Relaxed point defects in Bi7Ta3O18 (C2/m)

Each is one defect in a periodic cell, named by the atoms that it adds and removes. Nearby atoms may have rearranged, and its site needn't be the most stable one. Unless it was free, the lattice is the bulk crystal's, which may come from another functional.

Pb in place of one Bi atom (Bi27O72PbTa12, charge +1), loosely relaxed in r2SCAN:
112
Lattice="0.4301 -7.6121 -6.6462 0.4301 7.6121 -6.6462 16.145 -3.8061 0.0061" pbc="T T T"
Ta 8.865 -1.91 -13.208
O 10.748 -2.26 -12.741
Bi 2.481 0 -12.384
O 4.582 -0.007 -12.258
Bi 12.157 -3.801 -12.051
O 8.414 -1.544 -11.297
O 3.126 -2.251 -11.168
Bi 5.44 -1.9 -11.095
O 13.005 -1.624 -10.976
Ta 15.034 -5.711 -10.791
Ta 15.044 -1.904 -10.794
O 14.599 -3.807 -10.452
O 6.52 -3.856 -10.184
Bi 8.75 -3.803 -10.102
O 11.348 -3.795 -9.999
O 0.648 -1.724 -10.035
O 0.654 1.717 -10.037
O 10.933 0.005 -9.886
O 6.207 -0.006 -9.836
Bi 8.658 0.001 -9.749
O 2.778 -0.005 -9.65
Ta 2.403 -1.887 -9.211
Ta 2.41 1.877 -9.213
Bi 12.098 -5.688 -8.89
O 4.452 -5.401 -8.948
O 2.218 -3.797 -8.875
O 4.464 -1.972 -8.885
Bi 12.129 -1.897 -8.896
Bi 12.138 1.903 -8.912
O 4.465 1.956 -8.896
O 2.232 3.792 -8.886
O 14.404 -5.999 -8.791
O 14.411 -1.607 -8.795
O 14.426 1.603 -8.795
O 8.773 -5.324 -8.472
O 8.64 -2.279 -8.444
O 8.64 2.276 -8.439
Bi 5.72 -3.906 -7.912
Pb 5.291 -0.014 -7.896
Bi 5.732 3.915 -7.899
O 12.931 -3.814 -7.732
Bi 15.035 -3.808 -7.642
O 2.135 -6.115 -7.398
O 2.002 -1.523 -7.391
O 2.008 1.518 -7.392
O 2.148 6.112 -7.405
Bi 14.85 -7.6 -7.273
Bi 14.861 -0.006 -7.259
O 12.792 -0.005 -7.16
O 12.781 -7.596 -7.145
O 6.486 -6.012 -7.022
O 8.89 -7.616 -6.872
O 6.418 -1.555 -6.836
O 8.872 0 -6.786
O 6.407 1.549 -6.848
Ta 8.443 -5.704 -6.572
Ta 8.425 -1.916 -6.557
Ta 8.424 1.916 -6.566
O 7.938 -3.814 -6.219
O 7.908 3.809 -6.23
O 10.347 -5.373 -6.099
O 4.352 -3.835 -6.147
O 4.358 3.843 -6.146
O 14.915 -9.883 -6.005
O 14.935 -5.331 -5.99
Bi 2.264 -3.78 -6.011
O 14.922 -2.277 -5.99
O 10.282 -2.244 -6.023
O 4.196 -0.009 -6.019
O 10.248 2.244 -5.973
O 14.905 2.269 -6.007
Bi 2.269 3.77 -6.001
Bi 2.089 0.006 -5.688
Bi 11.301 -7.59 -5.401
Bi 11.749 -3.811 -5.406
Bi 11.294 -0.017 -5.382
O 8.005 -6.071 -4.655
O 2.687 -2.154 -4.604
Bi 5.275 -1.887 -4.627
O 7.861 -1.603 -4.604
O 14.864 -0.002 -4.555
O 7.789 1.587 -4.61
Bi 5.382 1.849 -4.649
O 2.639 2.148 -4.599
O 14.86 -7.611 -4.549
O 2.694 -5.375 -4.53
Bi 5.003 -5.734 -4.426
O 12.588 -5.989 -4.327
O 12.581 -1.612 -4.313
O 12.572 1.605 -4.315
Ta 14.666 -5.703 -4.124
Ta 14.652 -1.907 -4.118
O 14.188 -3.807 -3.778
O 6.078 -3.771 -3.546
Bi 8.307 -3.8 -3.474
O 10.908 -3.81 -3.357
O 0.266 -1.724 -3.382
O 0.242 1.719 -3.356
O 5.751 -0.012 -3.32
O 10.429 -0.003 -3.284
O 2.483 -0.001 -2.976
Bi 8.192 -0.02 -3.03
Ta 2.089 -1.917 -2.602
Ta 2.084 1.914 -2.606
O 4.039 -2.206 -2.327
Bi 11.679 -1.922 -2.257
O 13.981 -1.601 -2.141
O 8.293 -2.281 -1.829
Bi 4.746 0.006 -1.27
O 12.508 -3.795 -1.102
Bi 14.604 -3.798 -1.013
O 6.028 -1.606 -0.346

Pb in place of one Bi atom (Bi27O72PbTa12, charge -1), loosely relaxed in r2SCAN:
112
Lattice="0.4301 -7.6121 -6.6462 0.4301 7.6121 -6.6462 16.145 -3.8061 0.0061" pbc="T T T"
O 11.044 -2.242 -13.046
O 4.492 -0.093 -12.257
Bi 2.406 -0.002 -12.265
Bi 12.286 -3.808 -12.05
O 8.813 -1.517 -11.494
O 2.997 -2.212 -11.146
Bi 5.302 -1.909 -11.029
O 12.983 -1.586 -10.906
Ta 14.928 -5.713 -10.668
Ta 15.012 -1.893 -10.672
O 14.528 -3.795 -10.279
Bi 8.792 -3.774 -10.228
O 16.769 -5.441 -9.97
O 6.532 -3.84 -10.02
O 11.217 -3.77 -10.029
O 16.764 -2.139 -9.897
O 6.149 -0.156 -9.892
Bi 8.7 -0.002 -9.798
O 10.909 0.015 -9.745
O 2.861 -0.003 -9.503
Ta 2.329 -1.904 -9.167
Ta 2.426 1.902 -9.169
O 4.397 -5.419 -8.973
O 4.385 -2.223 -8.968
O 4.399 2.227 -8.922
O 2.069 -3.807 -8.791
Bi 11.998 -1.88 -8.807
Bi 11.888 1.951 -8.789
O 2.091 3.807 -8.768
O 14.431 -5.985 -8.679
Bi 11.683 -5.623 -8.731
O 9.224 -5.346 -8.678
O 8.95 -2.212 -8.669
O 14.349 -1.584 -8.687
O 14.348 1.631 -8.681
O 9.091 2.251 -8.668
Bi 5.689 -3.792 -7.891
Bi 5.284 -0.004 -7.887
Bi 5.697 3.776 -7.893
O 12.839 -3.789 -7.658
Bi 14.937 -3.824 -7.61
O 6.789 -6.06 -7.361
Bi 14.75 -7.602 -7.253
O 2.045 -6.072 -7.294
O 2 -1.513 -7.321
O 2.046 1.537 -7.302
O 6.706 1.59 -7.275
O 2.013 6.057 -7.292
Bi 14.767 0.044 -7.21
O 9.138 -7.602 -7.076
O 12.665 -7.617 -7.111
O 6.642 -1.581 -7.135
O 9.027 0.004 -7.089
O 12.69 0.003 -7.092
Ta 8.609 -5.713 -6.73
Ta 8.571 -1.893 -6.721
Ta 8.603 1.914 -6.74
O 8.115 -3.813 -6.466
O 8.127 3.829 -6.482
O 10.597 -5.347 -6.389
O 10.51 -2.255 -6.333
O 10.546 2.264 -6.348
O 4.158 -3.753 -6.199
O 4.178 3.765 -6.139
Bi 2.106 -3.838 -5.999
Bi 2.12 3.795 -6.032
O 14.852 -9.916 -5.866
O 14.817 -5.287 -5.87
O 14.84 -2.294 -5.877
O 14.782 2.297 -5.889
Bi 1.937 0.007 -5.665
O 4.029 0 -5.573
Bi 11.84 -3.766 -5.418
Bi 11.301 -7.602 -5.338
Bi 11.307 0.005 -5.313
O 8.345 -6.088 -4.863
O 8.287 -1.509 -4.816
O 8.281 1.529 -4.848
Pb 5.032 -5.71 -4.491
O 2.531 -5.422 -4.512
O 2.551 -2.212 -4.49
O 2.572 2.189 -4.5
O 14.862 -7.6 -4.365
Bi 4.864 -1.911 -4.392
O 14.872 0.013 -4.384
Bi 4.855 1.901 -4.41
O 12.537 -6.009 -4.254
O 12.546 -1.566 -4.283
O 12.527 1.588 -4.25
Ta 14.524 -5.704 -4.031
Ta 14.507 -1.881 -4.032
Bi 8.383 -3.787 -3.581
O 14.1 -3.793 -3.629
O 10.811 -3.802 -3.37
O 16.319 -5.456 -3.271
O 6.173 -3.629 -3.294
O 16.342 -2.154 -3.306
O 5.607 -0.013 -3.327
Bi 8.216 0.022 -3.204
O 10.412 0.025 -3.128
O 2.409 -0.002 -2.822
Ta 1.916 -1.901 -2.503
Ta 1.911 1.892 -2.514
O 3.961 -2.176 -2.302
O 8.804 -2.226 -2.023
Bi 11.277 -1.94 -2.048
O 13.996 -1.604 -2.035
Bi 4.852 -0.001 -1.252
O 12.397 -3.773 -1.009
Bi 14.496 -3.771 -0.977
O 6.354 -1.522 -0.664
Ta 8.182 -1.876 -0.09

Pb in place of one Bi atom (Bi27O72PbTa12, atomic moments summing to 0.9 μB), loosely relaxed in r2SCAN:
112
Lattice="0.4301 -7.6121 -6.6462 0.4301 7.6121 -6.6462 16.145 -3.8061 0.0061" pbc="T T T"
Ta 8.87 -1.905 -13.247
O 10.833 -2.223 -12.835
Bi 2.502 0.082 -12.253
O 4.605 0.036 -12.248
Bi 12.191 -3.797 -12.098
O 8.555 -1.583 -11.298
O 3.085 -2.179 -11.23
Bi 5.458 -1.903 -11.122
O 13.002 -1.61 -10.951
Ta 15.054 -5.707 -10.765
Ta 15.06 -1.913 -10.74
O 14.576 -3.814 -10.407
O 6.542 -3.784 -10.155
Bi 8.758 -3.789 -10.162
O 11.336 -3.816 -10.02
O 0.663 -1.675 -10.01
O 16.75 -2.137 -9.91
O 6.24 -0.059 -9.922
O 10.93 0.012 -9.873
Bi 8.672 -0.044 -9.703
O 2.866 0.013 -9.637
Ta 2.446 -1.9 -9.226
Ta 2.476 1.928 -9.223
O 4.46 -5.396 -9.037
O 4.442 -2.211 -9.017
Bi 12.096 -5.709 -8.913
O 2.136 -3.8 -8.895
Bi 12.057 -1.929 -8.884
Bi 12.084 1.906 -8.894
O 4.392 2.227 -8.902
O 14.414 -6.009 -8.766
O 14.365 -1.613 -8.757
O 14.413 1.606 -8.762
O 2.111 3.82 -8.844
O 8.685 -5.34 -8.49
O 8.837 -2.274 -8.514
O 8.84 2.286 -8.503
Bi 5.693 3.732 -7.95
Bi 5.734 -3.782 -7.936
Bi 5.213 0.019 -7.903
O 12.917 -3.809 -7.716
Bi 15.013 -3.793 -7.648
O 2.184 -6.072 -7.377
O 2.138 -1.478 -7.4
O 2.076 1.511 -7.374
O 2.177 6.109 -7.369
Bi 14.828 -0.007 -7.26
Bi 14.856 -7.604 -7.243
O 12.787 -7.622 -7.128
O 6.538 -1.554 -7.06
O 12.76 0.011 -7.131
O 6.535 1.582 -7.068
O 8.939 -7.602 -6.873
O 6.445 -6.041 -6.923
O 8.957 -0.001 -6.899
Ta 8.482 -5.701 -6.611
Ta 8.457 -1.912 -6.602
Ta 8.479 1.905 -6.607
O 7.961 -3.8 -6.281
O 8.014 3.806 -6.256
O 4.319 -3.808 -6.162
O 4.305 3.818 -6.18
O 10.312 -5.347 -6.051
O 10.384 -2.244 -6.139
O 10.387 2.229 -6.121
Bi 2.226 3.834 -6.063
O 14.949 -9.893 -5.957
O 14.915 -5.338 -5.973
Bi 2.229 -3.838 -6.036
O 14.909 -2.279 -5.97
O 14.915 2.274 -5.976
Bi 2.032 0.032 -5.695
O 4.135 -0.007 -5.622
Bi 11.298 -7.654 -5.394
Bi 11.764 -3.79 -5.421
Bi 11.275 -0.004 -5.4
O 7.903 -6.073 -4.671
Pb 5.456 -5.796 -4.662
O 8.065 -1.552 -4.69
O 8.024 1.536 -4.701
O 2.474 -5.411 -4.573
O 2.651 -2.215 -4.568
O 2.647 2.195 -4.592
O 14.882 -7.616 -4.497
Bi 4.973 -1.918 -4.466
O 14.895 -0.002 -4.505
Bi 5.036 1.865 -4.446
O 12.593 -6.002 -4.298
O 12.593 -1.613 -4.302
O 12.594 1.59 -4.3
Ta 14.618 -5.709 -4.114
Ta 14.626 -1.904 -4.11
O 14.175 -3.805 -3.754
O 6.116 -3.87 -3.525
Bi 8.376 -3.804 -3.477
O 10.909 -3.79 -3.354
O 0.233 -1.677 -3.35
O 0.242 1.68 -3.354
O 5.744 -0.002 -3.264
O 10.483 0.003 -3.219
Bi 8.192 -0.005 -3.121
O 2.444 0.004 -2.963
Ta 2.007 -1.901 -2.565
Ta 2.028 1.912 -2.588
O 4.024 -2.215 -2.377
Bi 11.666 -1.896 -2.233
O 13.993 -1.601 -2.117
O 8.287 -2.283 -1.863
Bi 4.759 -0.025 -1.22
O 12.51 -3.796 -1.07
Bi 14.602 -3.804 -0.985
O 6.083 -1.516 -0.278

Hg in place of one Bi atom (Bi27HgO72Ta12, charge -1), loosely relaxed in r2SCAN:
112
Lattice="0.4301 -7.6121 -6.6462 0.4301 7.6121 -6.6462 16.145 -3.8061 0.0061" pbc="T T T"
O 10.976 -2.262 -13.021
Bi 2.526 0.175 -12.185
Bi 12.225 -3.824 -12.067
O 4.652 0.211 -12.141
O 8.788 -1.572 -11.408
O 3.107 -2.135 -11.188
Bi 5.448 -1.863 -11.013
O 12.983 -1.633 -10.938
Ta 14.936 -5.742 -10.692
Ta 15.006 -1.924 -10.69
O 14.526 -3.832 -10.305
Bi 8.773 -3.742 -10.259
O 6.501 -3.761 -10.08
O 0.666 -1.652 -10.058
O 11.192 -3.776 -10.036
O 16.701 -2.163 -9.839
O 6.298 -0.188 -9.818
Bi 8.701 -0.033 -9.764
O 10.974 0.001 -9.731
O 2.856 0.044 -9.588
Ta 2.364 -1.862 -9.22
Ta 2.387 1.941 -9.142
O 4.418 -5.402 -8.994
O 4.418 -2.203 -8.988
O 2.101 -3.773 -8.866
Bi 12.009 1.907 -8.859
Bi 12.004 -1.896 -8.797
O 4.311 2.205 -8.783
O 2.064 3.839 -8.763
O 14.523 -6.018 -8.7
Bi 11.554 -5.62 -8.699
O 14.312 -1.608 -8.707
O 14.37 1.588 -8.7
O 9.251 -5.367 -8.647
O 8.853 -2.223 -8.642
O 8.865 2.257 -8.598
Bi 5.664 3.702 -7.959
Bi 5.681 -3.763 -7.904
Bi 5.264 -0.012 -7.883
Bi 14.939 -3.872 -7.662
O 12.841 -3.826 -7.652
O 6.796 -6.085 -7.37
O 2.022 -1.454 -7.385
O 2.126 -6.003 -7.317
O 1.938 1.525 -7.322
O 2.193 6.109 -7.291
Bi 14.77 -7.604 -7.24
Bi 14.789 -0.029 -7.202
O 12.684 -7.671 -7.112
O 8.948 -0.011 -7.057
O 12.713 -0.03 -7.082
O 6.572 1.597 -7.104
O 9.107 -7.647 -7.043
O 6.574 -1.618 -7.018
Ta 8.593 -5.741 -6.717
Ta 8.543 -1.918 -6.688
Ta 8.527 1.895 -6.67
O 10.622 -5.393 -6.424
O 8.117 -3.848 -6.439
O 10.49 -2.283 -6.362
O 10.461 2.213 -6.261
O 8.097 3.802 -6.33
O 4.178 -3.663 -6.213
O 4.276 3.8 -6.193
Bi 2.114 -3.796 -6.033
Bi 2.209 3.925 -6.046
O 14.924 -9.954 -5.874
O 14.867 -5.343 -5.902
O 14.845 -2.307 -5.909
O 14.843 2.262 -5.921
Bi 1.943 0.049 -5.675
O 4.044 -0.003 -5.599
Bi 11.278 -7.667 -5.35
Bi 11.814 -3.794 -5.428
Bi 11.302 0.019 -5.315
O 8.426 -6.105 -4.841
O 8.299 -1.55 -4.78
O 8.17 1.493 -4.784
Hg 5.088 -5.704 -4.483
O 2.394 -5.343 -4.517
O 2.576 -2.199 -4.521
Bi 4.854 -1.984 -4.497
O 2.606 2.213 -4.543
O 14.865 -7.629 -4.4
O 14.875 -0.018 -4.437
Bi 4.919 1.863 -4.425
O 12.565 -6.018 -4.266
O 12.553 -1.602 -4.263
O 12.563 1.552 -4.302
Ta 14.567 -1.917 -4.064
Ta 14.579 -5.725 -4.049
O 14.127 -3.818 -3.673
O 5.98 -3.999 -3.608
Bi 8.372 -3.871 -3.558
O 10.755 -3.841 -3.386
O 16.343 -5.472 -3.269
O 16.346 -2.134 -3.295
O 5.645 -0.016 -3.307
Bi 8.194 -0.038 -3.176
O 10.429 -0.004 -3.124
O 2.4 0.021 -2.875
Ta 1.978 -1.874 -2.506
Ta 1.971 1.936 -2.547
O 3.988 -2.215 -2.36
Bi 11.579 -1.898 -2.138
O 13.936 -1.601 -2.065
O 8.406 -2.315 -1.981
Bi 4.861 -0.003 -1.241
O 12.467 -3.787 -1.02
Bi 14.562 -3.844 -0.92
O 6.232 -1.493 -0.411
Ta 8.119 -1.912 -0.071

Hg in place of one Bi atom (Bi27HgO72Ta12, charge +1), loosely relaxed in r2SCAN:
112
Lattice="0.4301 -7.6121 -6.6462 0.4301 7.6121 -6.6462 16.145 -3.8061 0.0061" pbc="T T T"
O 10.89 -2.219 -12.914
Bi 2.565 0.184 -12.169
Bi 12.197 -3.794 -12.105
O 4.698 0.192 -12.078
O 8.611 -1.543 -11.375
O 3.115 -2.122 -11.189
Bi 5.459 -1.925 -11.056
O 12.971 -1.584 -10.904
Ta 14.995 -5.707 -10.717
Ta 15.008 -1.904 -10.712
O 14.534 -3.814 -10.352
Bi 8.777 -3.728 -10.203
O 6.516 -3.777 -10.124
O 16.787 -5.486 -9.999
O 11.239 -3.795 -10.045
O 16.714 -2.131 -9.896
Bi 8.682 -0.024 -9.859
O 10.763 -0.007 -9.767
O 6.602 -0.129 -9.706
O 2.838 0.053 -9.594
Ta 2.408 -1.857 -9.204
Ta 2.391 1.953 -9.143
O 4.439 -5.382 -8.986
O 4.455 -2.161 -9.004
Bi 11.944 -5.686 -8.877
O 2.144 -3.763 -8.872
Bi 12.024 -1.942 -8.824
Bi 12.053 1.942 -8.843
O 2.069 3.854 -8.769
O 14.36 -6.01 -8.737
O 8.778 -1.994 -8.68
O 14.341 -1.624 -8.707
O 14.388 1.61 -8.713
O 8.724 1.942 -8.697
O 4.307 2.214 -8.728
O 9.035 -5.325 -8.6
Bi 5.676 -3.788 -7.891
Bi 5.649 3.753 -7.949
Bi 5.294 0.023 -7.816
O 12.862 -3.799 -7.705
Bi 14.978 -3.795 -7.634
O 2.076 -1.451 -7.379
Bi 14.766 -7.604 -7.252
O 2.168 -6.001 -7.324
O 1.914 1.529 -7.334
O 2.203 6.139 -7.307
O 6.683 -6.052 -7.23
Bi 14.813 -0.013 -7.227
O 12.681 -7.632 -7.127
O 12.733 -0.004 -7.112
O 9.029 -7.636 -7.02
O 6.55 -1.581 -6.923
O 8.963 -0.01 -6.892
O 6.539 1.596 -6.95
Ta 8.568 -5.722 -6.752
Ta 8.495 -1.892 -6.603
Ta 8.496 1.873 -6.594
O 8.095 -3.825 -6.394
O 10.504 -5.409 -6.282
O 10.452 -2.281 -6.346
O 10.432 2.274 -6.345
O 8.081 3.791 -6.342
O 4.217 -3.667 -6.201
O 4.327 3.934 -6.129
Bi 2.145 -3.793 -6.014
Bi 2.229 3.936 -6.026
O 14.86 -9.909 -5.924
O 14.85 -5.323 -5.929
O 14.855 -2.293 -5.926
O 14.84 2.279 -5.936
O 4.103 0.006 -5.676
Bi 1.982 0.056 -5.673
Bi 11.771 -3.821 -5.455
Bi 11.279 -7.63 -5.404
Bi 11.301 -0.008 -5.386
O 8.243 -6.127 -4.76
O 8.253 -1.605 -4.706
O 8.208 1.543 -4.714
O 2.641 2.224 -4.558
Hg 5.115 -5.68 -4.513
O 2.45 -5.334 -4.511
O 2.605 -2.174 -4.534
Bi 4.876 -1.966 -4.499
O 14.834 -0.001 -4.464
O 14.867 -7.611 -4.449
Bi 4.961 1.864 -4.413
O 12.563 -6.031 -4.255
O 12.54 -1.609 -4.291
O 12.527 1.599 -4.296
Ta 14.59 -5.712 -4.07
Ta 14.581 -1.908 -4.069
O 14.134 -3.804 -3.695
O 6.006 -3.988 -3.625
Bi 8.317 -3.952 -3.578
O 10.768 -3.839 -3.393
O 16.352 -5.466 -3.295
O 16.353 -2.097 -3.304
O 5.678 0.012 -3.274
O 10.455 -0.018 -3.165
Bi 8.225 -0.036 -3.124
O 2.424 0.036 -2.907
Ta 1.99 1.939 -2.553
Ta 1.98 -1.864 -2.513
O 3.992 -2.23 -2.361
Bi 11.574 -1.918 -2.234
O 13.921 -1.599 -2.089
O 8.386 -2.36 -1.946
Bi 4.831 0.012 -1.21
O 12.461 -3.825 -1.078
Bi 14.57 -3.82 -0.954
O 6.185 -1.515 -0.409
Ta 8.08 -1.923 -0.085

Hg in place of one Bi atom (Bi27HgO72Ta12, atomic moments summing to 0.9 μB), loosely relaxed in r2SCAN:
112
Lattice="0.4301 -7.6121 -6.6462 0.4301 7.6121 -6.6462 16.145 -3.8061 0.0061" pbc="T T T"
O 10.958 -2.249 -13.007
Bi 2.542 0.167 -12.183
Bi 12.219 -3.824 -12.072
O 4.675 0.201 -12.101
O 8.751 -1.581 -11.389
O 3.124 -2.129 -11.189
Bi 5.451 -1.881 -11.031
O 12.976 -1.616 -10.923
Ta 14.943 -5.736 -10.696
Ta 15.01 -1.922 -10.694
O 14.525 -3.829 -10.319
Bi 8.773 -3.737 -10.254
O 6.501 -3.774 -10.099
O 0.67 -1.657 -10.058
O 11.183 -3.781 -10.035
O 16.708 -2.155 -9.849
O 6.432 -0.166 -9.774
Bi 8.7 -0.034 -9.785
O 10.89 0.003 -9.735
O 2.861 0.048 -9.578
Ta 2.372 -1.859 -9.218
Ta 2.391 1.943 -9.14
O 4.428 -5.4 -8.99
O 4.439 -2.178 -8.992
O 2.123 -3.771 -8.868
Bi 12.024 -1.909 -8.782
Bi 12.02 1.933 -8.837
O 4.319 2.204 -8.76
O 2.077 3.845 -8.758
O 14.502 -6.014 -8.709
Bi 11.57 -5.616 -8.701
O 8.826 -2.164 -8.671
O 14.321 -1.62 -8.704
O 14.374 1.596 -8.697
O 8.803 2.146 -8.661
O 9.231 -5.368 -8.64
Bi 5.656 3.72 -7.954
Bi 5.67 -3.764 -7.901
Bi 5.279 0.004 -7.855
Bi 14.938 -3.869 -7.657
O 12.833 -3.817 -7.663
O 6.788 -6.081 -7.357
O 2.025 -1.456 -7.386
O 2.148 -6.005 -7.314
O 1.936 1.535 -7.319
O 2.203 6.123 -7.293
Bi 14.775 -7.594 -7.247
Bi 14.784 -0.031 -7.205
O 12.683 -7.669 -7.122
O 8.936 -0.017 -7.062
O 12.707 -0.04 -7.093
O 9.085 -7.65 -7.038
O 6.567 -1.614 -6.99
O 6.562 1.602 -7.04
Ta 8.588 -5.741 -6.726
Ta 8.532 -1.911 -6.666
Ta 8.521 1.883 -6.651
O 10.607 -5.398 -6.42
O 8.119 -3.845 -6.444
O 10.477 -2.289 -6.371
O 10.464 2.231 -6.331
O 8.109 3.791 -6.344
O 4.184 -3.664 -6.21
O 4.307 3.852 -6.16
Bi 2.114 -3.8 -6.03
Bi 2.23 3.928 -6.044
O 14.911 -9.948 -5.882
O 14.847 -5.346 -5.908
O 14.849 -2.306 -5.914
O 14.858 2.261 -5.925
Bi 1.957 0.047 -5.684
O 4.068 -0.006 -5.641
Bi 11.296 -7.666 -5.366
Bi 11.808 -3.795 -5.419
Bi 11.316 0.02 -5.319
O 8.392 -6.115 -4.821
O 8.296 -1.565 -4.768
O 8.226 1.489 -4.775
Hg 5.087 -5.693 -4.486
O 2.417 -5.34 -4.51
O 2.585 -2.195 -4.521
Bi 4.858 -1.974 -4.496
O 2.62 2.218 -4.545
O 14.865 -7.626 -4.402
O 14.864 -0.018 -4.444
Bi 4.923 1.87 -4.421
O 12.558 -6.032 -4.253
O 12.547 -1.607 -4.279
O 12.559 1.567 -4.323
Ta 14.574 -1.917 -4.068
Ta 14.576 -5.725 -4.048
O 14.12 -3.816 -3.681
O 5.991 -3.998 -3.614
Bi 8.351 -3.893 -3.574
O 10.748 -3.853 -3.386
O 16.344 -5.469 -3.27
O 16.348 -2.129 -3.292
O 5.658 -0.011 -3.297
Bi 8.206 -0.045 -3.16
O 10.435 -0.009 -3.12
O 2.415 0.025 -2.884
Ta 1.978 -1.869 -2.508
Ta 1.977 1.934 -2.547
O 3.996 -2.215 -2.357
Bi 11.599 -1.887 -2.149
O 13.927 -1.593 -2.077
O 8.371 -2.334 -1.979
Bi 4.852 -0.003 -1.24
O 12.466 -3.798 -1.024
Bi 14.569 -3.85 -0.918
O 6.22 -1.498 -0.388
Ta 8.113 -1.916 -0.081

Mo in place of one Ta atom (Bi28MoO72Ta11, charge -1, atomic moments summing to 1.8 μB), loosely relaxed in r2SCAN:
112
Lattice="0.4301 -7.6121 -6.6462 0.4301 7.6121 -6.6462 16.145 -3.8061 0.0061" pbc="T T T"
O 10.866 -2.245 -12.822
Bi 2.449 0.027 -12.233
O 4.552 -0.018 -12.223
Bi 12.214 -3.803 -12.087
O 8.548 -1.54 -11.388
O 3.074 -2.214 -11.184
Bi 5.385 -1.911 -11.07
O 13.005 -1.606 -10.924
Ta 15.012 -5.713 -10.728
Ta 15.058 -1.895 -10.718
O 14.617 -3.811 -10.361
Bi 8.788 -3.807 -10.156
O 6.552 -3.822 -10.07
O 16.782 -5.565 -9.977
O 11.313 -3.804 -10.02
O 0.658 1.726 -9.985
O 6.127 -0.019 -9.925
Bi 8.641 -0.004 -9.783
O 10.895 -0.002 -9.843
O 2.821 -0.059 -9.576
Ta 2.431 -1.907 -9.215
Mo 2.426 1.902 -9.179
O 4.434 -5.415 -8.998
O 4.448 -2.233 -8.996
O 4.453 2.2 -9.016
Bi 12.002 -5.691 -8.877
Bi 12.036 -1.905 -8.895
Bi 12.025 1.916 -8.883
O 2.134 -3.825 -8.776
O 2.124 3.858 -8.781
O 14.38 -6.003 -8.739
O 14.396 -1.606 -8.743
O 14.383 1.613 -8.74
O 8.953 -5.352 -8.557
O 8.903 2.264 -8.554
O 8.915 -2.271 -8.543
Bi 5.73 -3.802 -7.897
Bi 5.199 0.009 -7.874
Bi 5.712 3.795 -7.911
O 12.9 -3.808 -7.721
Bi 14.994 -3.809 -7.631
O 2.114 -6.112 -7.341
O 2.132 -1.554 -7.328
O 2.171 1.602 -7.303
O 2.113 6.137 -7.336
Bi 14.802 -7.614 -7.242
Bi 14.813 0.013 -7.234
O 12.731 -7.615 -7.124
O 6.614 -6.07 -7.141
O 6.578 -1.562 -7.134
O 12.742 -0.003 -7.13
O 6.579 1.556 -7.121
O 9.019 -7.617 -6.939
O 8.996 -0.002 -6.924
Ta 8.509 -5.713 -6.651
Ta 8.488 -1.901 -6.642
Ta 8.496 1.905 -6.646
O 8.013 -3.813 -6.359
O 8.01 3.807 -6.355
O 10.443 -5.369 -6.189
O 4.271 -3.814 -6.157
O 10.418 2.249 -6.172
O 4.263 3.803 -6.172
O 10.396 -2.239 -6.123
Bi 2.186 3.744 -6.092
Bi 2.202 -3.803 -6.04
O 14.854 2.281 -5.951
O 14.893 -9.885 -5.946
O 14.875 -5.319 -5.946
O 14.875 -2.288 -5.948
Bi 2.038 -0.045 -5.64
O 4.13 0.002 -5.579
Bi 11.269 -7.614 -5.39
Bi 11.778 -3.805 -5.437
Bi 11.266 0.001 -5.394
O 8.134 -6.081 -4.743
O 8.035 -1.542 -4.738
O 8.091 1.54 -4.737
O 2.64 -5.454 -4.571
O 2.615 -2.173 -4.563
O 14.86 -7.598 -4.486
O 14.844 -0.005 -4.51
O 2.621 2.211 -4.542
Bi 4.948 -5.728 -4.411
Bi 4.989 -1.886 -4.405
Bi 4.961 1.895 -4.413
O 12.563 -6.002 -4.277
O 12.563 -1.595 -4.275
O 12.557 1.6 -4.27
Ta 14.596 -5.703 -4.086
Ta 14.584 -1.9 -4.09
O 14.143 -3.798 -3.718
Bi 8.353 -3.807 -3.515
O 6.119 -3.798 -3.437
O 10.883 -3.807 -3.372
O 16.348 -5.473 -3.327
O 16.348 -2.099 -3.319
O 5.698 0.005 -3.271
O 10.45 -0.004 -3.22
Bi 8.201 0.002 -3.136
O 2.419 0.01 -2.96
Ta 1.97 -1.927 -2.514
Ta 1.983 1.894 -2.542
O 4.014 -2.18 -2.36
Bi 11.581 -1.912 -2.235
O 13.953 -1.602 -2.093
O 8.512 -2.271 -1.907
Bi 4.786 -0.004 -1.212
O 12.464 -3.797 -1.068
Bi 14.56 -3.798 -0.976
O 6.172 -1.555 -0.488
Ta 8.075 -1.903 -0.005
